Relaxed crystal structures

AgGa2AsSe2 (I-4m2), relaxed in r2SCAN+rVV10:
{"group": "I-4m2", "cell": {"a": 3.963, "c": 18.236}, "sites": [["Ag", "2a", 0, 0, 0], ["Ga", "4e", 0, 0, 0.3273], ["As", "2c", 0, 0.5, 0.25], ["Se", "4f", 0, 0.5, 0.5946]]}

AgGa3As2Se2 (P-4m2), relaxed in r2SCAN+rVV10:
{"group": "P-4m2", "cell": {"a": 3.974, "c": 11.924}, "sites": [["Ag", "1a", 0, 0, 0], ["Ga", "1d", 0, 0, 0.5], ["Ga", "2f", 0.5, 0.5, 0.2633], ["As", "2g", 0, 0.5, 0.3812], ["Se", "2g", 0, 0.5, 0.8557]]}

AgGaSnS4 (I-4), relaxed in r2SCAN+rVV10:
{"group": "I-4", "cell": {"a": 5.702, "c": 10.171}, "sites": [["Ag", "2a", 0, 0, 0], ["Ga", "2c", 0, 0.5, 0.25], ["Sn", "2b", 0, 0, 0.5], ["S", "8g", 0.2381, 0.2434, 0.3591]]}

AgGaSnS4 (I-4), relaxed in r2SCAN+rVV10:
{"group": "I-4", "cell": {"a": 5.272, "c": 11.677}, "sites": [["Ga", "2a", 0, 0, 0], ["Ag", "2c", 0, 0.5, 0.25], ["Sn", "2b", 0, 0, 0.5], ["S", "8g", 0.2839, 0.2377, 0.3772]]}
